Relaxed surfaces of LaPd2 (Cmcm)

Miller indices refer to the conventional cell with roughly a = 4.3 Å, b = 10.2 Å, c = 5.8 Å. A slab's termination, or an adsorbate's site, needn't be the most stable one. Unless it was free, the lattice is the bulk crystal's, which may come from another functional.

A (130) slab (10 La and 20 Pd atoms), relaxed in r2SCAN with the first 6 atoms held:
30
Lattice="5.8101 0 0 0 8.2274 0 0 0 27.2094" pbc="T T F"
Pd 1.453 2.983 13.146
La 1.453 8.18 13.514
Pd 0 5.366 13.605
Pd 2.905 5.366 13.605
La 4.358 2.553 13.695
Pd 4.358 7.749 14.064
Pd 1.453 4.356 7.921
La 1.453 1.23 8.206
La 4.358 4.04 8.359
Pd 2.924 6.677 8.526
Pd 5.792 6.677 8.526
Pd 4.358 0.944 8.68
Pd 1.453 7.874 10.601
La 1.453 4.737 10.811
Pd 2.919 2.005 10.889
Pd 5.796 2.005 10.889
La 4.358 7.408 11.055
Pd 4.358 4.365 11.383
Pd 1.453 6.367 15.826
La 1.453 3.324 16.154
Pd 0.014 0.499 16.32
Pd 2.891 0.499 16.32
La 4.358 5.995 16.399
Pd 4.358 2.858 16.609
Pd 1.453 1.561 18.529
Pd 0.019 4.055 18.683
Pd 2.886 4.055 18.683
La 1.453 6.693 18.85
La 4.358 1.275 19.003
Pd 4.358 6.376 19.289

A (112) slab (10 La and 20 Pd atoms), relaxed in r2SCAN:
30
Lattice="5.5145 0 0 -2.1344 9.8433 0 0 0 25.855" pbc="T T F"
La 0.9 9.416 7.911
Pd -0.137 4.489 8.083
Pd 0.224 1.699 8.41
Pd 1.674 6.711 8.372
Pd -1.895 8.782 8.474
La 2.539 3.599 8.593
La -0.82 6.452 10.101
Pd 3.561 1.358 10.238
Pd 0.025 3.431 10.626
Pd 1.68 8.386 10.61
Pd 1.915 5.513 10.863
La 0.789 0.424 11.004
La 2.982 3.263 12.491
Pd -0.159 7.94 12.64
Pd 3.824 0.223 12.927
Pd 0 5.144 12.927
Pd 0.159 2.349 13.215
La 2.533 7.026 13.364
La 1.346 0.021 14.851
Pd 3.6 4.775 14.992
Pd 3.835 1.903 15.245
Pd -0.025 6.858 15.229
Pd 1.954 8.931 15.617
La 0.82 3.836 15.754
La 2.976 6.69 17.262
Pd 1.895 1.506 17.381
Pd -0.224 8.59 17.445
Pd 3.841 3.577 17.483
Pd 0.137 5.8 17.772
La 4.615 0.873 17.944

A (011) slab (10 La and 20 Pd atoms), relaxed in r2SCAN:
30
Lattice="4.3174 0 0 0 11.6943 0 0 0 27.1443" pbc="T T F"
Pd 0 4.49 7.984
La 2.159 11.232 8.164
Pd 2.159 2.987 8.723
La 2.159 6.439 8.773
Pd 0 9.258 8.758
Pd 0 1.259 9.146
Pd 2.159 8.998 10.329
La 0 3.774 10.738
Pd 0 7.315 10.945
Pd 2.159 1.389 11.039
La 0 10.922 11.394
Pd 2.159 5.711 11.704
Pd 0 1.759 12.896
La 2.159 8.188 13.187
Pd 2.159 0.074 13.572
Pd 0 5.921 13.572
La 2.159 3.654 13.957
Pd 0 10.084 14.248
Pd 2.159 6.131 15.441
La 0 0.92 15.751
Pd 2.159 10.454 16.105
Pd 0 4.527 16.199
La 0 8.068 16.406
Pd 2.159 2.844 16.815
Pd 0 10.583 17.998
Pd 0 2.585 18.387
La 2.159 5.403 18.371
Pd 2.159 8.855 18.422
La 2.159 0.61 18.98
Pd 0 7.352 19.16

A (010) slab (6 La and 12 Pd atoms), relaxed in r2SCAN:
18
Lattice="4.3174 0 0 0 5.8101 0 0 0 29.4026" pbc="T T F"
La 0 4.358 8.076
Pd 0 1.453 8.495
Pd 2.159 0.014 9.572
Pd 2.159 2.891 9.572
Pd 0 4.358 10.814
La 0 1.453 11.393
La 2.159 4.358 12.919
Pd 2.159 1.453 13.576
Pd 0 0 14.701
Pd 0 2.905 14.701
Pd 2.159 4.358 15.826
La 2.159 1.453 16.484
La 0 4.358 18.01
Pd 0 1.453 18.589
Pd 2.159 2.919 19.831
Pd 2.159 5.797 19.831
Pd 0 4.358 20.908
La 0 1.453 21.327

A (110) slab (16 La and 32 Pd atoms), relaxed in r2SCAN:
48
Lattice="5.8101 0 0 0 11.0291 0 0 0 31.5314" pbc="T T F"
Pd 2.954 10.356 8.404
Pd 5.762 10.356 8.404
La 1.453 2.2 8.959
La 1.453 7.969 9.099
Pd 4.358 1.859 9.253
Pd 4.358 7.927 9.439
Pd 1.453 5.184 10.182
La 4.358 4.781 10.302
Pd 1.453 10.905 10.639
La 4.358 10.4 10.879
Pd 2.912 1.935 11.737
Pd 5.803 1.935 11.737
Pd 2.911 7.169 11.743
Pd 5.804 7.169 11.743
La 1.453 4.263 12.964
La 1.453 9.665 13.218
Pd 4.358 3.706 13.292
Pd 4.358 9.039 13.432
Pd 1.453 1.527 14.157
Pd 1.453 6.998 14.189
La 4.358 0.98 14.506
La 4.358 6.357 14.472
Pd 0.007 3.435 15.706
Pd 2.898 3.435 15.706
Pd 2.912 8.84 15.825
Pd 5.803 8.84 15.825
La 1.453 0.266 17.025
La 1.453 5.918 17.059
Pd 4.358 5.276 17.343
Pd 4.358 10.748 17.374
Pd 1.453 3.236 18.1
Pd 1.453 8.569 18.24
La 4.358 2.61 18.314
La 4.358 8.012 18.567
Pd 0.006 5.106 19.788
Pd 2.899 5.106 19.788
Pd 0.007 10.34 19.794
Pd 2.898 10.34 19.794
La 1.453 1.875 20.653
Pd 4.358 1.369 20.892
La 1.453 7.493 21.229
Pd 4.358 7.091 21.349
Pd 1.453 4.348 22.093
Pd 1.453 10.416 22.279
La 4.358 4.306 22.433
La 4.358 10.075 22.573
Pd 0.048 1.919 23.127
Pd 2.857 1.919 23.127

A (111) slab (20 La and 40 Pd atoms), relaxed in r2SCAN:
60
Lattice="5.5145 0 0 -2.1344 14.077 0 0 0 32.0374" pbc="T T F"
Pd -1.805 13.972 8.201
Pd 1.291 11.898 8.411
Pd -0.621 4.682 8.466
La 2.284 4.279 9.217
La -1.449 11.355 9.218
La 3.042 0.391 9.609
Pd 0.172 2.293 9.596
La -0.785 7.383 9.649
Pd 1.84 9.425 9.616
Pd 1.882 6.835 10.588
Pd -2.002 13.864 10.854
Pd -0.001 4.763 11.128
Pd 1.605 11.828 11.147
Pd 3.56 2.704 11.462
Pd -0.293 9.724 11.451
La 2.464 9.103 12.484
La 0.788 2.061 12.554
Pd -0.072 7.187 12.672
Pd 3.724 0.167 12.768
La 2.98 5.244 12.943
La -0.83 12.279 13.005
Pd 0.148 4.645 13.921
Pd 1.855 11.673 13.938
Pd -0.016 9.575 14.328
Pd 3.794 2.564 14.373
Pd 3.63 7.5 14.824
Pd 1.939 0.48 14.9
La 0.81 6.862 15.759
La 2.501 13.929 15.793
Pd 3.824 4.952 16.019
Pd 0 11.99 16.019
La 3.013 10.051 16.244
La 1.325 3.041 16.279
Pd 0.195 9.424 17.137
Pd 4.019 2.403 17.213
Pd 2.15 0.328 17.709
Pd 3.855 7.34 17.664
Pd 1.986 5.258 18.116
Pd -1.855 12.307 18.1
La 0.83 11.702 19.032
La 4.669 4.66 19.094
Pd 3.925 9.737 19.27
Pd 2.206 2.716 19.366
La 1.347 7.842 19.483
La 5.185 0.8 19.553
Pd 2.427 0.179 20.587
Pd 4.089 7.199 20.575
Pd 2.135 5.14 20.91
Pd -1.605 12.152 20.891
Pd 2.002 10.116 21.183
Pd 0.253 3.069 21.449
Pd 0.295 0.478 22.422
La 2.92 2.52 22.389
Pd 1.962 7.61 22.441
La -0.908 9.512 22.428
La -0.149 5.624 22.82
La 1.449 12.625 22.819
Pd 2.755 5.221 23.571
Pd -1.291 12.082 23.626
Pd 1.805 10.008 23.836

A (223) slab (32 La and 64 Pd atoms), relaxed in r2SCAN:
96
Lattice="5.5145 0 0 -0.8887 33.2915 0 0 0 26.7336" pbc="T T F"
Pd 2.801 14.171 7.944
Pd 2.512 31 7.981
Pd -0.488 33.148 8.175
La 0.901 9.573 8.468
La 0.176 13.616 8.616
La 0.447 26.243 8.559
Pd 3.55 11.61 8.675
Pd 3.047 28.357 8.737
La -0.218 30.308 8.674
Pd 3.61 8.908 9.133
Pd 3.159 25.652 9.22
Pd 5.286 4.698 9.33
Pd 1.622 6.916 9.297
Pd 4.868 21.418 9.419
Pd 1.209 23.618 9.414
La 3.057 0.032 9.618
La 2.619 16.639 9.642
La 2.477 3.975 9.938
Pd 0.214 1.987 9.973
La 2.068 20.697 10.032
Pd -0.179 18.716 10.057
Pd -0.212 15.948 10.429
Pd 1.392 11.684 10.514
Pd 3.384 13.804 10.574
Pd 0.919 28.332 10.616
Pd 2.848 30.462 10.659
Pd -0.754 32.539 10.738
La 4.7 6.918 11.085
La 4.257 23.635 11.179
Pd 1.655 8.929 11.269
La 4.149 10.813 11.419
Pd 1.218 25.607 11.386
La 3.687 27.521 11.493
Pd 3.145 18.607 11.848
Pd 3.591 1.943 11.866
Pd 1.91 6.148 11.933
Pd 0.056 3.998 12.011
Pd -0.417 20.706 12.096
Pd 1.462 22.824 12.073
La 0.827 13.91 12.419
Pd 3.339 15.865 12.541
La 0.39 30.568 12.543
Pd 2.845 32.523 12.69
La 0.804 1.16 12.85
La 0.363 17.8 12.774
Pd 1.695 10.944 13.316
Pd 3.533 13.112 13.264
Pd -0.152 8.779 13.364
Pd 1.241 27.615 13.418
Pd 3.088 29.78 13.37
Pd -0.597 25.447 13.469
La 3.021 4.107 13.884
Pd 0.091 6.036 14.044
La 2.573 20.759 13.959
La 2.546 7.991 14.19
Pd -0.403 22.694 14.192
La 2.109 24.649 14.314
Pd 3.353 17.853 14.638
Pd 3.768 1.27 14.722
Pd 1.474 15.734 14.661
Pd 1.026 32.411 14.8
Pd 0.233 3.324 14.868
Pd -0.21 19.952 14.886
La 4.764 11.038 15.241
Pd 1.718 12.952 15.348
La 4.301 27.746 15.315
Pd 1.28 29.63 15.465
La 4.194 14.924 15.554
La 3.75 31.641 15.649
Pd 3.689 6.019 15.995
Pd 0.087 8.097 16.074
Pd 2.017 10.227 16.118
Pd -0.448 24.755 16.16
Pd 1.544 26.874 16.22
Pd 3.148 22.611 16.305
La 0.868 17.862 16.701
Pd 3.115 19.843 16.676
La 1.347 1.292 16.796
Pd 3.611 3.28 16.76
La 0.768 5.235 17.116
La 0.316 21.92 17.092
Pd 1.727 14.941 17.319
Pd 3.583 17.141 17.314
Pd 4.053 0.569 17.404
Pd 1.314 31.643 17.437
Pd -0.223 12.907 17.514
Pd -0.674 29.651 17.6
Pd -0.111 10.201 17.996
La 3.154 8.25 18.059
La 2.76 24.943 18.117
Pd -0.614 26.949 18.059
La 2.489 12.316 18.175
La 2.035 28.986 18.266
Pd 3.423 5.411 18.559
Pd 0.424 7.559 18.753
Pd 0.135 24.388 18.79

A (133) slab (28 La and 56 Pd atoms), relaxed in r2SCAN:
84
Lattice="10.0721 0 0 -3.2147 16.1377 0 0 0 26.6038" pbc="T T F"
Pd 6.608 15.581 8.259
La 3.756 16.029 8.303
La 4.992 7.705 8.428
Pd 5.691 4.936 8.64
Pd 4.142 13.189 8.597
Pd -1.279 14.024 8.813
Pd 2.855 5.159 8.914
Pd 0.404 6.2 8.928
Pd 1.31 13.309 8.856
La 0.169 2.976 8.973
La -1.543 11.065 9.091
Pd 7.274 2.761 9.445
Pd 5.509 10.761 9.5
La 4.121 2.772 9.806
La 2.461 10.955 9.767
Pd 1.304 15.986 9.831
Pd 2.674 7.935 9.903
Pd 1.695 0.395 10.098
Pd -0.042 8.564 10.207
Pd 7.184 8.699 10.169
La 7.84 5.812 10.307
Pd 8.966 0.8 10.367
La 6.111 13.832 10.493
Pd 4.542 5.855 11.027
Pd 2.958 13.945 11.004
La -0.162 13.936 11.405
La 1.442 5.783 11.487
Pd 1.681 2.775 11.577
Pd 0.014 10.93 11.645
Pd 9 3.247 11.704
Pd 6.195 3.783 11.828
Pd 7.304 11.242 11.759
Pd 4.493 11.797 11.891
La 6.494 0.714 12.044
La 4.821 8.775 12.052
Pd 3.411 0.73 12.441
Pd 1.714 8.774 12.511
La -1.457 8.679 12.91
La 0.262 0.625 12.955
Pd 8.937 5.64 13.102
Pd -2.697 13.694 13.149
Pd 6.196 6.158 13.302
Pd 4.589 14.227 13.302
Pd 3.455 6.676 13.502
Pd 1.802 14.76 13.455
La 2.058 11.692 13.649
La 3.777 3.637 13.693
Pd 0.606 3.542 14.092
Pd -1.091 11.586 14.163
La 7.571 3.542 14.551
La 5.898 11.602 14.56
Pd 7.899 0.52 14.712
Pd 5.088 1.074 14.845
Pd 6.197 8.533 14.776
Pd 3.392 9.07 14.9
Pd 2.306 1.386 14.959
Pd 0.639 9.541 15.027
La 0.878 6.534 15.117
La -0.733 14.518 15.199
Pd 7.85 6.462 15.577
Pd 6.219 14.509 15.6
La 3.067 14.622 16.11
Pd 3.426 11.516 16.237
La 4.552 6.504 16.297
Pd 5.207 3.617 16.435
Pd 2.362 3.753 16.396
Pd 0.625 11.922 16.506
Pd -0.355 4.381 16.701
La -0.141 1.362 16.837
La -1.801 9.544 16.798
Pd -2.199 12.468 16.773
Pd 6.883 1.555 17.103
Pd 5.118 9.555 17.159
La 3.862 1.251 17.513
La 2.151 9.34 17.631
Pd 1.916 6.116 17.676
Pd -0.535 7.157 17.689
Pd -2.205 15.145 17.748
Pd 0.384 14.43 17.791
Pd 6.701 7.38 17.964
Pd 5.035 15.265 18.007
La 7.4 4.611 18.175
La 5.421 12.425 18.301
Pd 2.569 12.873 18.344

A (132) slab (12 La and 24 Pd atoms), relaxed in r2SCAN:
36
Lattice="8.0104 0 0 1.4694 8.0951 0 0 0 27.284" pbc="T T F"
La 8.174 4.011 8.013
Pd 7.571 1.186 8.21
Pd 5.053 2.36 9.037
Pd 1.629 6.402 8.956
Pd 2.851 3.978 9.236
La 2.004 1.007 9.626
La 7.099 7.676 9.804
Pd 6.305 4.769 9.932
Pd 7.286 2.176 10.748
Pd 3.96 6.178 10.667
Pd 1.624 7.686 11.417
La 0.897 4.693 11.577
La 4.478 3.267 11.739
Pd 3.684 0.316 11.98
Pd 1.386 1.777 12.642
Pd 6.101 5.816 12.633
Pd 7.043 3.23 13.312
La 6.229 0.273 13.593
La 3.34 6.897 13.691
Pd 2.526 3.941 13.972
Pd 8.184 5.394 14.642
Pd 3.469 1.354 14.651
Pd 5.886 6.855 15.304
La 5.092 3.904 15.545
La 0.662 2.477 15.707
Pd 1.405 7.58 15.867
Pd 2.284 4.995 16.536
Pd 5.61 0.993 16.617
Pd 3.265 2.402 17.352
La 3.94 7.59 17.48
La 7.566 6.164 17.658
Pd 6.719 3.193 18.048
Pd 4.517 4.811 18.247
Pd 7.941 0.768 18.328
Pd 1.999 5.985 19.074
La 1.396 3.159 19.271

A (223) slab (16 La and 32 Pd atoms), relaxed in r2SCAN with the first 18 atoms held:
48
Lattice="5.5145 0 0 -0.4444 16.6457 0 0 0 26.6898" pbc="T T F"
La 4.198 14.914 11.39
Pd 0 8.112 11.936
Pd 1.865 10.238 11.893
Pd 3.65 5.986 11.98
La 1.317 1.309 12.483
Pd 3.824 3.239 12.63
La 0.818 5.169 12.777
Pd 3.999 0.492 13.279
Pd 1.69 15.012 13.323
Pd -0.175 12.887 13.367
La 3.007 8.21 13.869
Pd 0 10.14 14.016
La 2.508 12.07 14.163
Pd 3.824 5.267 14.71
Pd 0.175 7.393 14.666
Pd 1.959 3.142 14.753
La 4.697 15.111 15.256
Pd 2.134 0.395 15.403
Pd 3.313 1.639 7.961
La 0.907 13.656 8.439
La 0.684 1.049 8.636
Pd 3.58 15.71 8.656
Pd 3.611 13.016 9.11
Pd -0.208 8.8 9.275
Pd 1.616 11.027 9.261
La 3.122 4.062 9.701
Pd 0.232 6.085 10.017
La 2.489 8.045 9.978
Pd 0.282 3.328 10.47
Pd 1.436 15.755 10.514
Pd 3.859 1.224 10.595
La 4.679 11.027 11.045
Pd 1.654 13.017 11.259
La 4.656 2.343 15.622
Pd 3.606 10.1 16.007
Pd 0.062 12.159 16.066
Pd 1.97 14.293 16.118
La 1.324 5.342 16.691
Pd 3.612 7.303 16.703
La 0.615 9.252 17.036
Pd 2.158 2.357 17.395
Pd 4.013 4.571 17.368
Pd 0.186 0.302 17.562
La 3.278 12.334 18.043
Pd -0.079 14.241 18.02
La 2.456 16.377 18.214
Pd 2.96 9.388 18.478
Pd 0.708 11.631 18.702

A (241) slab (28 La and 56 Pd atoms), relaxed in r2SCAN:
84
Lattice="10.0721 0 0 -1.186 15.9769 0 0 0 26.7141" pbc="T T F"
Pd 0.099 0.004 8.238
Pd 7.182 0.158 8.381
Pd 6.292 8.218 8.452
La 4.135 9.932 8.548
La 4.81 1.83 8.555
La 8.728 2.584 8.72
La 8.04 10.566 8.771
Pd 1.907 1.978 9.003
Pd 6.149 4.389 8.958
Pd 1.315 10.04 8.998
Pd 5.545 12.432 8.971
Pd 3.448 4.222 9.624
Pd 2.819 12.328 9.551
Pd -0.063 12.405 9.82
Pd 0.58 4.426 9.869
La 8.113 6.241 10.095
La 1.963 6.977 10.143
La 7.529 14.262 10.119
Pd 4.4 14.699 10.136
La 1.28 14.994 10.085
Pd 5.039 6.596 10.261
Pd -0.588 8.761 10.487
Pd -0.057 0.917 10.76
Pd 7.235 1.004 11.004
Pd 6.726 8.898 11.042
Pd 4.412 0.984 11.368
Pd 3.892 8.949 11.365
Pd 8.391 11.154 11.748
La 1.989 2.704 11.841
Pd 8.938 3.247 11.784
La 5.828 3.621 11.792
La 1.424 10.709 11.762
La 5.256 11.604 11.788
Pd 3.314 5.429 12.137
Pd 2.742 13.47 12.06
Pd 0.533 5.469 12.549
Pd -0.049 13.447 12.515
Pd 7.812 5.462 13.044
Pd 7.237 13.416 13.025
La 4.797 15.295 13.184
La 5.375 7.28 13.298
Pd 2.251 7.672 13.357
La 9.2 8.065 13.416
Pd 1.658 15.661 13.357
La 9.778 0.05 13.53
Pd 7.338 1.928 13.689
Pd 6.763 9.883 13.67
Pd 4.552 1.898 14.199
Pd 3.97 9.876 14.165
Pd 1.188 9.916 14.577
Pd 1.761 1.875 14.654
La 9.318 3.741 14.926
La 8.747 11.724 14.922
Pd 5.637 12.098 14.93
La 2.514 12.64 14.874
Pd 6.184 4.19 14.967
La 3.079 4.636 14.952
Pd 0.611 6.396 15.349
Pd 0.091 14.36 15.346
Pd 7.849 6.447 15.672
Pd 7.34 14.341 15.71
Pd 4.56 14.427 15.954
Pd 5.091 6.584 16.227
Pd -0.536 8.748 16.453
La 3.223 0.351 16.629
Pd 0.103 0.646 16.578
La 7.046 1.083 16.595
La 2.54 8.368 16.571
La 6.462 9.104 16.619
Pd 3.923 10.918 16.845
Pd 4.566 2.94 16.895
Pd 1.055 11.123 17.09
Pd 1.684 3.017 17.163
Pd 9.03 2.913 17.743
Pd 3.188 5.305 17.716
Pd 2.596 13.367 17.711
Pd 8.426 10.955 17.756
La 6.535 4.779 17.943
La 5.846 12.761 17.995
La 0.368 5.413 18.166
La -0.307 13.515 18.16
Pd 8.283 7.127 18.262
Pd 7.393 15.186 18.333
Pd 4.404 15.341 18.476

A (133) slab (14 La and 28 Pd atoms), relaxed in r2SCAN with the first 16 atoms held:
42
Lattice="8.2274 0 0 1.9677 9.878 0 0 0 26.1588" pbc="T T F"
La 2.814 2.49 11.397
Pd 5.845 2.192 11.614
Pd 6.797 9.433 11.736
Pd 5.781 6.796 11.857
La 8.812 6.499 12.074
Pd 8.227 3.417 12.519
La 7.643 0.336 12.964
Pd 2.446 0.038 13.18
Pd 3.398 7.28 13.302
Pd 2.383 4.643 13.424
La 5.414 4.345 13.64
Pd 4.829 1.264 14.085
La 6.212 8.061 14.53
Pd 9.243 7.763 14.747
Pd 8.227 5.126 14.868
Pd 7.212 2.489 14.99
La 1.516 6.743 8.343
Pd 2.404 9.54 8.263
Pd 4.395 6.609 8.61
Pd 2.399 1.516 8.798
Pd 3.691 3.864 8.891
La 5.337 0.704 8.969
Pd 6.957 7.595 9.459
La 6.268 4.576 9.775
Pd 1.029 4.357 9.906
Pd 8.158 1.719 10.14
La 4.086 8.731 10.443
Pd 9.18 8.909 10.381
Pd 3.389 5.632 11.001
La 1.993 2.17 15.111
Pd 3.389 8.953 15.588
La 2.731 5.771 16.203
Pd 4.901 3.037 16.387
Pd 5.674 5.747 16.391
Pd 3.782 0.455 16.696
La 6.745 0.109 16.805
Pd 8.01 6.962 17.125
La 7.716 3.997 17.515
Pd 1.072 0.856 17.695
Pd 2.498 3.113 17.673
Pd 2.289 7.979 17.956
La 5.148 8.074 18.169
